Tetragonal Sc2AuAl4Ge2 from first principles

This crystal was built from Sc2NiAl4Ge2 (I4/mmm; itself a constructed crystal) by replacing Ni by Au.

The geometry is from r2SCAN (VASP, 500 eV cutoff) under symmetry constraints. Values from the machine-learned potential PET-OMat-S follow a separate relaxation.

Computing times, on virtual CPUs of a shared Intel Xeon server
Method | k-points | One run
r2SCAN (VASP) | 8×8×8 | 3.4 min on 6 CPUs
LAK (VASP) | 8×8×8 | 7 min on 2 CPUs
MS-B86bl (VASP) | 8×8×8 | 4.5 min on 4 CPUs
PET-OMat-S | n/a | under 1 s on 1 CPU
One run is the wall time to compute the 9-atom cell from scratch, at fixed geometry with those k-points, plus any analysis of its bands, orbitals and charges, which differs between methods.

The density of states is a broadened average over interpolated bands, and can be 20% or more from the value at the Fermi level itself.

Formation energy (eV/atom): r2SCAN gives −0.465, PET-OMat-S gives −0.410
Volume per atom (Å³): r2SCAN gives 18.21, PET-OMat-S gives 18.56
Bulk modulus (GPa): PET-OMat-S gives 81
Density of states at E_F (states/eV per atom): r2SCAN gives 0.36

It has no band gap in r2SCAN.

At 0 K, PET-OMat-S finds no imaginary vibration in a supercell of 36 atoms.

Tetragonal, I4/mmm (No. 139), with a = 4.114 Å, c = 19.373 Å
Al 8g (0, 1/2, 0.0778)
Sc 4e (0, 0, 0.1923)
Au 2a (0, 0, 0)
Ge 4e (0, 0, 0.3318)